Relaxed structures from a DFT study of an O vacancy holding one H in amorphous InGaZnO4

They can include metastable forms and reference structures, such as a clean host or a free molecule. Learned potentials proposed many of the starting structures, and made any amorphous part.

A periodic cell (Ga24HIn24O95Zn24, charge +1), relaxed in HSE06:
168
Lattice="12.9211 0 0 0 12.9211 0 0 0 12.9211" pbc="T T T"
Zn 11.921 5.281 0.046
O 3.594 12.293 0.045
Ga 8.86 6.85 0.178
O 9.098 11.504 0.218
O 8.338 3.661 0.313
In 3.666 4.691 0.464
O 2.834 6.72 0.494
Ga 10.017 0.087 0.616
O 5.912 7.86 0.624
Ga 4.082 8.156 0.803
O 1.25 11.262 0.829
O 11.445 9.717 1.002
O 5.766 4.859 1.119
O 6.449 1.455 1.172
O 3.416 2.46 1.316
In 7.439 9.747 1.292
O 9.634 1.648 1.493
In 12.102 7.837 1.473
Ga 12.509 11.077 1.503
Ga 7.931 2.424 1.641
O 0.517 2.612 1.597
O 12.854 5.879 1.592
O 3.7 9.716 1.648
O 11.507 12.647 1.616
O 8.1 6.524 1.864
Ga 6.192 6.467 1.989
In 2.921 11.567 2.02
In 11.433 2.746 2.079
Zn 1.657 6.508 2.315
Zn 4.892 1.513 2.373
Ga 2.03 3.181 2.412
O 2.841 4.854 2.417
O 4.488 7.282 2.599
O 0.915 8.44 2.592
O 6.125 10.022 2.856
O 10.75 4.415 3
O 8.78 9.888 2.951
O 3.717 0.135 3.129
Zn 9.379 5.721 3.069
O 10.763 7.307 3.178
O 8.082 2.889 3.374
O 12.606 10.989 3.363
In 4.222 9.176 3.649
O 4.964 2.85 3.745
Zn 12.179 5.519 3.685
In 11.333 12.601 3.832
O 6.165 5.871 3.913
Ga 9.816 8.683 3.9
Ga 0.878 9.708 3.92
O 11.572 1.779 3.963
Zn 3.955 5.932 3.954
O 2.538 10.607 3.972
O 9.201 0.147 4.059
O 1.891 2.769 4.182
O 1 6.089 4.207
Zn 9.584 2.087 4.337
Ga 7.239 9.726 4.272
In 6.638 3.867 4.378
O 8.151 8.16 4.702
Ga 3.582 2.988 4.924
O 8.601 5.325 4.918
In 2.932 12.702 5.009
O 3.34 7.652 5.093
O 0.95 0.276 5.225
Ga 7.335 6.656 5.177
Ga 7.9 12.729 5.249
O 5.501 9.439 5.307
O 10.608 9.485 5.347
In 0.162 2.468 5.374
Ga 1.563 7.266 5.426
O 6.159 0.174 5.505
O 3.788 4.722 5.475
O 12.009 4.379 5.594
O 0.611 8.85 5.584
O 7.779 10.877 5.642
O 11.3 12.303 5.866
O 3.673 1.557 6.082
O 9.511 2.644 6.179
In 10.009 4.632 6.344
O 6.381 3.466 6.353
In 9.793 11.058 6.467
Zn 4.678 8.027 6.573
In 5.624 11.164 6.625
O 3.579 11.598 6.613
Ga 12.881 12.663 6.699
O 6.442 6.867 6.767
In 11.859 8.715 6.877
In 5.784 1.59 7.028
O 10.888 6.841 7.001
O 8.686 12.838 7.005
O 1.701 3.427 7.057
Zn 12.523 5.517 7.124
O 1.271 6.476 7.144
O 12.819 1.512 7.262
In 3.012 5.166 7.292
Zn 6.705 5.011 7.451
Ga 9.141 1.607 7.594
Zn 2.311 10.798 7.745
O 0.471 11.218 7.678
Zn 2.623 1.781 7.781
H 1.097 3.511 7.815
O 8.683 5.277 7.884
O 3.898 6.902 8.003
O 5.466 9.575 8.016
O 10.771 10.173 8.044
O 5.834 12.555 8.224
O 11.444 4.347 8.306
Ga 9.49 6.898 8.287
Zn 6.699 8.127 8.363
O 4.481 1.975 8.598
O 7.573 1.962 8.554
O 8.532 8.431 8.603
Zn 12.049 2.517 8.667
Zn 1.734 7.701 8.768
O 12.764 8.407 8.943
O 2.745 9.33 8.857
O 10.355 1.568 8.951
O 2.246 0.41 9.124
Zn 7.409 0.063 9.249
O 3.255 4.427 9.236
O 6.118 4.838 9.242
Zn 9.455 9.877 9.481
In 12.423 10.467 9.469
In 4.325 0.102 9.641
Ga 4.416 9.498 9.569
Zn 7.824 3.708 9.655
In 4.434 6.228 9.926
O 10.27 6.62 9.906
O 8.963 11.855 9.946
O 11.996 12.544 9.934
Ga 10.896 4.893 9.985
In 4.858 3.336 10.132
Ga 10.317 0.246 10.202
O 5.547 8.06 10.175
Ga 0.857 0.043 10.298
In 1.336 4.359 10.29
O 2.208 6.563 10.385
O 4.173 11.094 10.509
O 9.564 3.803 10.6
O 1.105 11.155 10.631
O 10.875 9.597 10.811
In 11.782 7.636 10.886
O 12.372 5.419 11.019
O 6.507 12.862 11.082
O 4.362 1.57 11.263
O 6.699 3.143 11.274
O 4.774 4.991 11.615
Zn 7.894 11.612 11.655
O 0.974 1.043 11.823
Zn 6.707 8.09 11.777
O 9.947 1.036 11.856
O 7.615 6.19 11.903
Ga 1.964 7.469 11.956
O 3.273 8.825 11.99
In 2.401 10.675 12.065
Zn 6.212 1.496 12.187
Ga 9.703 2.915 12.199
O 2.068 3.693 12.178
Zn 5.217 11.595 12.151
O 0.3 8.058 12.296
Ga 6.726 4.66 12.418
O 6.583 10.342 12.389
In 2.832 1.41 12.589
Zn 0.315 2.731 12.561
Zn 10.111 9.849 12.596
O 8.543 8.657 12.752
O 11.383 3.366 12.894
O 10.68 6.839 12.899

A periodic cell (Ga24HIn24O95Zn24, charge +1), relaxed in r2SCAN:
168
Lattice="12.9211 0 0 0 12.9211 0 0 0 12.9211" pbc="T T T"
O 11.381 3.378 0.013
O 3.575 12.332 0.034
Zn 11.926 5.279 0.126
Ga 8.881 6.873 0.181
O 9.061 11.474 0.271
O 8.353 3.709 0.397
In 3.744 4.73 0.497
O 2.868 6.763 0.51
Ga 9.992 0.069 0.624
O 5.95 7.881 0.636
Ga 4.122 8.2 0.806
O 1.229 11.273 0.82
O 11.424 9.736 1.023
O 6.472 1.477 1.225
O 5.822 4.875 1.182
O 3.478 2.477 1.308
In 7.457 9.798 1.299
O 9.637 1.673 1.449
In 12.145 7.868 1.473
Ga 12.499 11.096 1.515
O 0.536 2.637 1.593
O 12.9 5.896 1.633
O 11.486 12.661 1.64
Ga 7.946 2.448 1.721
O 3.718 9.741 1.667
O 8.137 6.582 1.883
Ga 6.225 6.51 2.013
In 2.908 11.586 2.007
In 11.445 2.728 2.115
Zn 4.901 1.499 2.387
Ga 2.075 3.209 2.358
O 2.888 4.888 2.45
Zn 1.716 6.534 2.357
O 4.512 7.305 2.609
O 0.956 8.431 2.626
O 6.138 10.053 2.886
O 10.777 4.433 3.042
Zn 9.411 5.745 3.043
O 8.804 9.918 2.97
O 3.731 0.135 3.124
O 10.806 7.322 3.2
O 12.579 10.963 3.379
O 8.139 2.86 3.474
Zn 12.225 5.549 3.635
In 4.226 9.193 3.669
O 4.99 2.796 3.794
O 6.193 5.905 3.926
Ga 9.861 8.717 3.91
In 11.296 12.572 3.857
O 11.573 1.763 3.996
Zn 3.995 5.955 3.973
Ga 0.878 9.708 3.955
O 2.536 10.615 3.993
O 9.17 0.193 4.075
O 1.95 2.75 4.108
O 1.022 6.044 4.264
Ga 7.263 9.715 4.285
In 6.628 3.882 4.385
Zn 9.634 2.104 4.501
O 8.204 8.172 4.73
Ga 3.573 3.009 4.942
O 8.604 5.318 4.889
In 2.971 12.685 5.014
O 0.94 0.2 5.134
O 3.347 7.644 5.096
Ga 7.366 6.675 5.19
Ga 7.791 12.738 5.177
In 0.295 2.388 5.311
O 5.531 9.373 5.34
O 10.63 9.562 5.348
O 6.022 0.099 5.45
O 4.006 4.714 5.487
Ga 1.568 7.268 5.461
O 12.025 4.263 5.62
O 0.59 8.836 5.609
O 7.765 10.887 5.652
O 11.255 12.411 5.933
O 3.57 1.562 6.095
In 10.087 4.813 6.252
O 9.806 2.672 6.407
O 6.634 3.3 6.362
In 9.752 11.129 6.5
Zn 4.711 7.992 6.569
O 3.56 11.559 6.642
In 5.621 11.137 6.653
Ga 0.009 12.594 6.651
O 6.535 6.793 6.817
O 8.52 0.024 6.928
O 1.669 3.592 6.926
In 11.787 8.627 6.884
In 5.609 1.549 6.987
Zn 0.191 4.95 7.003
O 10.68 6.824 6.961
O 0.044 1.453 7.247
O 1.339 6.49 7.177
In 3.118 5.135 7.296
Zn 6.788 4.905 7.439
Ga 8.755 1.718 7.588
O 0.461 11.133 7.623
Zn 2.292 10.674 7.689
Zn 2.348 1.999 7.819
Zn 11.396 2.238 7.827
O 8.786 5.096 7.979
O 3.988 6.906 7.999
O 5.468 9.584 8.064
O 10.695 10.148 8.051
O 5.751 12.591 8.236
Ga 9.427 6.822 8.358
Zn 6.659 8.097 8.394
O 4.322 2.044 8.552
O 11.849 4.084 8.59
O 7.32 2.012 8.683
Zn 1.705 7.683 8.773
O 8.478 8.337 8.765
O 10.031 1.546 8.923
O 12.733 8.395 8.941
O 2.712 9.309 8.917
H 12.717 3.821 9.027
O 2.094 0.523 9.1
O 6.198 4.862 9.243
O 3.373 4.483 9.277
Zn 7.273 0.093 9.352
In 12.379 10.482 9.432
In 4.133 0.146 9.547
Zn 9.397 9.852 9.506
Ga 4.397 9.515 9.613
Zn 7.886 3.788 9.716
O 11.911 12.602 9.799
In 4.527 6.246 9.946
O 10.351 6.534 9.9
O 8.888 11.818 9.929
In 4.961 3.308 10.103
Ga 10.959 4.832 10.138
Ga 10.221 0.241 10.169
O 5.557 8.098 10.22
Ga 0.738 0.117 10.287
In 1.522 4.526 10.386
O 2.273 6.627 10.42
O 4.125 11.153 10.491
O 1.009 11.227 10.636
O 9.603 3.762 10.674
O 10.863 9.599 10.811
In 11.803 7.644 10.899
O 12.43 5.418 11.122
O 4.392 1.555 11.231
O 6.561 12.869 11.19
O 6.758 3.144 11.323
O 4.853 4.995 11.642
Zn 7.9 11.548 11.661
O 0.928 1.125 11.803
Zn 6.741 8.149 11.785
O 9.937 0.999 11.859
O 7.649 6.2 11.902
Ga 1.999 7.541 11.986
O 3.308 8.894 11.988
In 2.376 10.736 12.017
Zn 5.205 11.652 12.122
Zn 6.222 1.513 12.241
Ga 9.688 2.87 12.293
O 2.131 3.726 12.252
O 0.323 8.116 12.32
O 6.535 10.332 12.384
Ga 6.762 4.674 12.459
In 2.832 1.459 12.557
Zn 0.323 2.815 12.559
Zn 10.122 9.858 12.589
O 8.555 8.681 12.742
O 10.709 6.856 12.916

A periodic cell (Ga24HIn24O95Zn24, charge +1), relaxed in HSE06:
168
Lattice="12.9211 0 0 0 12.9211 0 0 0 12.9211" pbc="T T T"
O 11.38 3.388 0.016
O 10.688 6.881 0.01
O 3.567 12.318 0.03
Zn 11.901 5.302 0.116
Ga 8.867 6.889 0.192
O 9.091 11.494 0.262
O 8.345 3.684 0.385
In 3.728 4.739 0.479
O 2.868 6.765 0.507
Ga 10.011 0.086 0.624
O 5.933 7.877 0.639
Ga 4.111 8.198 0.816
O 1.239 11.27 0.836
O 11.447 9.749 1.004
O 6.476 1.474 1.233
O 5.799 4.878 1.162
O 3.459 2.443 1.317
In 7.442 9.792 1.306
O 9.652 1.675 1.47
In 12.142 7.887 1.452
Ga 12.508 11.102 1.525
O 0.527 2.666 1.593
O 12.884 5.925 1.617
O 11.496 12.662 1.641
Ga 7.954 2.438 1.721
O 3.714 9.728 1.691
O 8.122 6.562 1.881
Ga 6.215 6.497 2.009
In 2.917 11.57 2.011
In 11.449 2.752 2.115
Zn 1.701 6.531 2.347
Zn 4.895 1.492 2.397
Ga 2.076 3.2 2.358
O 2.876 4.881 2.426
O 4.522 7.3 2.622
O 0.93 8.434 2.629
O 6.135 10.043 2.883
O 8.794 9.909 2.962
O 3.749 0.096 3.134
O 10.788 4.439 3.051
Zn 9.399 5.736 3.051
O 10.796 7.329 3.181
O 12.57 10.971 3.384
O 8.13 2.879 3.467
Zn 12.207 5.619 3.591
In 4.221 9.189 3.677
O 4.962 2.796 3.8
In 11.294 12.592 3.838
O 6.202 5.869 3.923
Ga 9.841 8.706 3.903
O 11.578 1.769 3.984
Zn 3.992 5.945 3.968
Ga 0.866 9.708 3.954
O 2.524 10.603 3.989
O 9.174 0.203 4.084
O 1.94 2.749 4.108
O 1.005 6.055 4.26
Ga 7.253 9.713 4.282
In 6.604 3.855 4.385
Zn 9.633 2.115 4.497
O 8.176 8.157 4.692
O 8.627 5.324 4.903
Ga 3.552 3.008 4.961
In 2.968 12.691 5.012
O 0.955 0.21 5.139
O 3.339 7.649 5.091
Ga 7.367 6.655 5.179
Ga 7.816 12.721 5.197
In 0.29 2.389 5.307
O 5.52 9.395 5.334
O 10.611 9.515 5.356
O 6.06 0.104 5.487
O 3.975 4.718 5.484
Ga 1.564 7.266 5.459
O 0.578 8.828 5.608
O 7.78 10.875 5.64
O 12.017 4.224 5.686
O 11.271 12.362 5.891
O 3.586 1.556 6.099
In 10.091 4.811 6.266
O 9.782 2.669 6.411
O 6.578 3.321 6.359
In 9.772 11.099 6.478
Zn 4.711 7.993 6.558
In 5.613 11.148 6.649
O 3.56 11.552 6.614
Ga 0.001 12.602 6.636
O 6.543 6.801 6.801
O 1.702 3.583 6.913
In 11.787 8.616 6.887
O 8.565 12.898 6.937
In 5.617 1.554 7
Zn 0.216 4.923 7.036
O 10.695 6.823 6.968
O 0.015 1.455 7.22
O 1.355 6.484 7.171
In 3.125 5.14 7.3
Zn 6.795 4.917 7.445
Ga 8.798 1.664 7.596
O 0.466 11.171 7.64
Zn 2.286 10.677 7.67
Zn 2.366 2.006 7.834
Zn 11.406 2.291 7.837
O 8.792 5.115 7.962
O 4.019 6.891 7.992
O 10.714 10.151 8.039
O 5.484 9.594 8.051
O 5.738 12.587 8.242
Ga 9.432 6.833 8.349
Zn 6.668 8.105 8.383
O 4.343 2.038 8.567
O 11.835 4.103 8.619
O 7.35 1.984 8.656
O 8.487 8.35 8.743
Zn 1.703 7.676 8.783
O 10.066 1.525 8.926
O 12.736 8.408 8.936
O 2.732 9.297 8.872
O 2.106 0.534 9.122
H 12.697 3.86 9.072
O 6.213 4.849 9.25
O 3.405 4.491 9.267
Zn 7.266 0.076 9.355
In 12.388 10.484 9.431
Zn 9.418 9.857 9.496
In 4.138 0.153 9.558
Ga 4.402 9.52 9.583
Zn 7.88 3.761 9.716
In 4.528 6.244 9.939
O 10.337 6.558 9.898
O 8.892 11.824 9.948
O 11.919 12.583 9.851
In 4.955 3.317 10.109
Ga 10.946 4.861 10.149
Ga 10.232 0.236 10.185
O 5.544 8.102 10.213
Ga 0.75 0.109 10.3
In 1.528 4.481 10.357
O 2.286 6.622 10.419
O 4.125 11.149 10.472
O 1.027 11.219 10.629
O 9.601 3.77 10.67
O 10.872 9.596 10.807
In 11.804 7.646 10.891
O 12.394 5.464 11.133
O 4.385 1.558 11.232
O 6.552 12.872 11.196
O 6.74 3.147 11.324
O 4.849 5.005 11.634
Zn 7.898 11.575 11.689
O 0.945 1.114 11.816
Zn 6.721 8.147 11.793
O 9.946 1.016 11.865
O 7.641 6.206 11.918
Ga 1.999 7.535 11.979
O 3.283 8.906 12.016
In 2.365 10.738 12.028
Zn 5.197 11.638 12.103
Zn 6.218 1.518 12.247
O 2.155 3.722 12.25
Ga 9.697 2.884 12.286
O 0.324 8.108 12.303
O 6.541 10.344 12.405
Ga 6.75 4.679 12.452
In 2.838 1.456 12.556
Zn 0.333 2.817 12.554
Zn 10.122 9.858 12.592
O 8.541 8.692 12.759

A periodic cell (Ga24HIn24O95Zn24, charge +1), relaxed in r2SCAN:
168
Lattice="12.9211 0 0 0 12.9211 0 0 0 12.9211" pbc="T T T"
O 3.595 12.349 0.045
Ga 8.993 6.738 0.155
O 9.15 11.404 0.22
O 8.24 3.435 0.255
In 3.755 4.743 0.492
H 9.638 5.208 0.462
O 2.9 6.793 0.478
Ga 10.03 0.007 0.6
O 5.973 7.866 0.603
Zn 11.33 5.239 0.677
Ga 4.171 8.209 0.81
O 1.26 11.329 0.804
O 11.468 9.789 1.046
O 5.839 4.876 1.108
O 6.418 1.389 1.18
O 3.456 2.498 1.258
In 7.462 9.664 1.277
In 12.252 7.923 1.387
O 9.617 1.545 1.504
O 12.911 5.931 1.534
Ga 12.539 11.142 1.52
O 0.55 2.576 1.571
O 11.544 12.717 1.644
Ga 7.929 2.295 1.688
O 3.706 9.723 1.684
O 8.133 6.643 1.92
Ga 6.26 6.499 1.996
In 2.928 11.577 2.018
In 11.447 2.56 2.079
Zn 4.87 1.491 2.342
Ga 2.058 3.203 2.348
Zn 1.701 6.518 2.325
O 2.881 4.88 2.41
O 4.545 7.279 2.597
O 1.008 8.454 2.613
O 10.854 4.467 2.697
O 6.145 9.965 2.874
O 8.81 9.857 2.951
O 3.702 0.158 3.124
Zn 9.406 5.709 3.055
O 10.838 7.271 3.173
O 8.155 2.862 3.398
O 12.629 10.997 3.383
Zn 12.207 5.537 3.646
O 4.982 2.818 3.722
In 4.228 9.17 3.676
O 6.213 5.871 3.928
Ga 9.877 8.655 3.881
In 11.305 12.563 3.873
O 11.555 1.761 4.015
Zn 4.002 5.947 3.957
Ga 0.887 9.707 3.962
O 2.548 10.619 4.01
O 9.174 0.164 4.08
O 1.94 2.746 4.098
O 1.047 6.034 4.203
In 6.651 3.854 4.337
Ga 7.279 9.671 4.27
Zn 9.597 2.082 4.483
O 8.229 8.146 4.757
Ga 3.587 2.994 4.896
O 8.667 5.276 4.918
In 2.944 12.692 5.014
O 3.339 7.626 5.087
O 0.925 0.23 5.154
Ga 7.41 6.629 5.183
Ga 7.819 12.696 5.201
In 0.265 2.43 5.322
O 5.517 9.372 5.348
O 10.654 9.513 5.317
Ga 1.551 7.238 5.427
O 6.06 0.107 5.457
O 12.002 4.342 5.467
O 3.945 4.708 5.465
O 0.581 8.806 5.599
O 7.768 10.847 5.638
O 11.257 12.36 5.933
O 3.591 1.571 6.071
O 9.742 2.656 6.342
O 6.536 3.351 6.317
In 10.101 4.756 6.41
Zn 4.709 7.96 6.55
In 9.767 11.055 6.482
In 5.618 11.14 6.639
O 3.567 11.597 6.649
Ga 12.914 12.596 6.664
O 6.511 6.828 6.786
O 1.58 3.567 6.914
In 11.772 8.569 6.881
In 5.652 1.563 6.989
Zn 0.074 4.916 7.049
O 10.588 6.827 6.998
O 8.56 12.857 6.955
O 1.274 6.457 7.146
O 0.031 1.444 7.262
In 3.022 5.106 7.251
Zn 6.698 4.935 7.391
Ga 8.873 1.633 7.571
O 0.48 11.142 7.633
Zn 2.316 10.728 7.726
Zn 2.363 1.976 7.751
O 3.898 6.874 7.964
O 10.707 10.098 8.042
Zn 11.551 2.321 8.066
O 8.65 5.116 8.057
O 5.471 9.602 8.067
O 5.76 12.599 8.227
O 11.583 4.225 8.273
Zn 6.686 8.147 8.348
Ga 9.398 6.807 8.444
O 4.323 2.059 8.523
O 7.385 1.989 8.592
Zn 1.748 7.731 8.669
O 10.103 1.501 8.932
O 8.467 8.325 8.862
O 12.77 8.37 8.908
O 2.751 9.34 8.926
O 2.11 0.519 9.059
O 5.993 4.86 9.146
O 3.091 4.386 9.245
Zn 7.298 0.082 9.329
In 12.409 10.448 9.43
In 4.15 0.161 9.53
Zn 9.428 9.847 9.53
Zn 7.872 3.773 9.611
Ga 4.432 9.542 9.642
O 11.937 12.567 9.782
In 4.532 6.279 9.889
O 10.389 6.496 9.94
O 8.894 11.798 9.921
Ga 11.011 4.769 9.956
In 4.826 3.333 10.093
Ga 0.756 0.11 10.25
Ga 10.245 0.179 10.172
O 5.577 8.096 10.2
O 2.35 6.752 10.386
In 1.578 4.796 10.543
O 4.159 11.189 10.497
O 9.631 3.738 10.582
O 1.056 11.238 10.617
O 10.912 9.6 10.792
O 12.551 5.223 10.886
In 11.849 7.62 10.903
O 4.351 1.559 11.219
O 6.683 3.177 11.181
O 6.595 12.89 11.172
O 4.72 4.992 11.57
O 0.914 1.238 11.687
Zn 6.806 8.033 11.746
Zn 7.92 11.549 11.683
O 9.972 0.96 11.845
O 7.648 6.149 11.863
Ga 2.09 7.651 11.97
O 3.419 8.96 11.979
In 2.405 10.76 12.014
Zn 5.243 11.683 12.14
Zn 6.234 1.555 12.181
Ga 9.708 2.843 12.184
O 2.079 3.751 12.234
O 0.433 8.261 12.206
Ga 6.806 4.614 12.416
O 6.556 10.359 12.417
In 2.789 1.436 12.548
Zn 0.292 2.914 12.564
Zn 10.159 9.712 12.598
O 8.554 8.575 12.708
O 10.868 7.173 12.787
O 11.361 3.311 12.918

A periodic cell (Ga24HIn24O95Zn24, charge +1), relaxed in HSE06:
168
Lattice="12.9211 0 0 0 12.9211 0 0 0 12.9211" pbc="T T T"
O 3.56 12.351 0.02
O 11.259 3.346 0.071
Ga 8.963 6.769 0.218
O 9.138 11.467 0.217
O 8.209 3.455 0.288
In 3.764 4.765 0.482
O 2.891 6.791 0.463
Ga 10.028 0.051 0.597
O 5.936 7.877 0.608
H 9.55 5.258 0.669
Zn 11.258 5.234 0.767
Ga 4.135 8.213 0.81
O 1.256 11.298 0.8
O 11.485 9.78 0.986
O 5.817 4.899 1.115
O 6.421 1.382 1.2
O 3.444 2.448 1.299
In 7.391 9.643 1.297
In 12.203 7.913 1.396
O 9.608 1.549 1.545
O 0.527 2.659 1.474
Ga 12.533 11.133 1.504
O 12.867 5.94 1.555
O 11.539 12.706 1.622
Ga 7.92 2.301 1.709
O 3.704 9.716 1.704
Ga 6.227 6.51 2.021
O 8.083 6.71 1.977
In 2.919 11.562 1.999
In 11.46 2.581 2.07
Ga 2.034 3.21 2.3
Zn 1.667 6.52 2.316
Zn 4.863 1.467 2.359
O 2.859 4.883 2.383
O 4.531 7.28 2.612
O 0.962 8.454 2.597
O 10.844 4.455 2.767
O 8.767 9.87 2.941
O 6.112 9.956 2.9
O 3.739 0.085 3.129
Zn 9.394 5.725 3.064
O 10.803 7.307 3.147
O 8.117 2.879 3.417
O 12.59 10.986 3.363
O 4.965 2.796 3.742
Zn 12.22 5.528 3.665
In 4.209 9.172 3.693
In 11.277 12.571 3.823
Ga 9.838 8.675 3.869
Ga 0.86 9.705 3.942
O 11.562 1.752 3.983
Zn 3.96 5.942 3.95
O 6.215 5.86 3.956
O 2.522 10.599 3.995
O 9.168 0.172 4.083
O 1.91 2.767 4.063
O 1.053 6.064 4.214
Ga 7.256 9.683 4.282
In 6.606 3.846 4.354
Zn 9.595 2.099 4.461
O 8.208 8.165 4.758
Ga 3.55 2.989 4.883
O 8.705 5.305 4.944
In 2.965 12.672 5.002
O 0.962 0.225 5.104
O 3.336 7.633 5.096
Ga 7.431 6.628 5.181
Ga 7.813 12.709 5.201
In 0.261 2.425 5.28
O 10.623 9.513 5.312
O 3.915 4.698 5.444
Ga 1.55 7.261 5.444
O 5.497 9.39 5.369
O 6.066 0.121 5.485
O 12.029 4.326 5.455
O 0.555 8.813 5.59
O 7.763 10.864 5.631
O 11.28 12.346 5.872
O 3.579 1.569 6.059
O 9.733 2.661 6.326
O 6.52 3.37 6.332
In 10.13 4.756 6.413
In 9.773 11.085 6.438
Zn 4.751 7.939 6.538
O 3.577 11.576 6.625
Ga 0.014 12.597 6.589
In 5.624 11.151 6.656
O 6.569 6.841 6.799
O 1.615 3.586 6.948
In 11.75 8.599 6.868
O 8.585 12.866 6.936
In 5.641 1.577 6.99
Zn 0.104 4.904 7.034
O 10.64 6.836 7.023
O 0.047 1.442 7.186
In 3.043 5.128 7.236
O 1.294 6.472 7.161
Zn 6.769 4.951 7.409
Ga 8.877 1.639 7.562
O 0.483 11.181 7.611
Zn 2.379 1.965 7.736
Zn 2.309 10.723 7.706
O 3.98 6.844 7.947
Zn 11.56 2.294 7.997
O 10.678 10.139 8.019
O 8.72 5.121 8.084
O 5.629 9.64 8.11
O 11.553 4.203 8.181
O 5.738 12.619 8.229
Zn 6.799 8.137 8.359
O 4.337 2.061 8.531
Ga 9.542 6.744 8.53
O 7.398 1.987 8.586
Zn 1.693 7.758 8.698
O 2.825 9.302 8.834
O 10.119 1.512 8.912
O 12.741 8.462 8.913
O 8.564 8.221 9.008
O 2.118 0.537 9.076
O 3.23 4.438 9.226
O 6.085 4.846 9.172
Zn 7.278 0.096 9.331
In 12.379 10.528 9.386
Zn 9.399 9.898 9.501
In 4.151 0.177 9.552
Zn 7.888 3.773 9.628
Ga 4.482 9.547 9.591
O 11.933 12.606 9.809
Ga 11.118 4.577 9.946
In 4.585 6.259 9.857
O 10.717 6.369 9.914
O 8.878 11.837 9.932
In 4.888 3.326 10.088
Ga 10.235 0.217 10.18
O 5.576 8.088 10.201
Ga 0.763 0.131 10.265
O 2.262 6.71 10.37
In 1.711 4.7 10.527
O 4.149 11.174 10.466
O 9.622 3.744 10.597
O 1.049 11.244 10.588
O 12.701 4.243 10.81
O 10.869 9.708 10.799
In 11.754 7.807 10.937
O 4.336 1.578 11.22
O 6.69 3.169 11.215
O 6.55 12.9 11.168
O 4.772 5.025 11.563
O 0.918 1.241 11.702
Zn 7.888 11.599 11.71
O 9.951 0.998 11.849
Zn 6.793 8.016 11.76
O 7.662 6.158 11.903
Ga 2.068 7.627 11.954
O 3.35 8.964 11.994
In 2.39 10.78 11.991
Zn 5.212 11.672 12.127
Zn 6.207 1.553 12.209
Ga 9.658 2.872 12.207
O 0.397 8.177 12.205
O 2.211 3.746 12.253
Zn 0.203 2.98 12.417
Ga 6.782 4.632 12.424
O 6.547 10.384 12.446
In 2.772 1.486 12.55
Zn 10.091 9.793 12.633
O 8.535 8.598 12.748
O 10.834 7.14 12.763
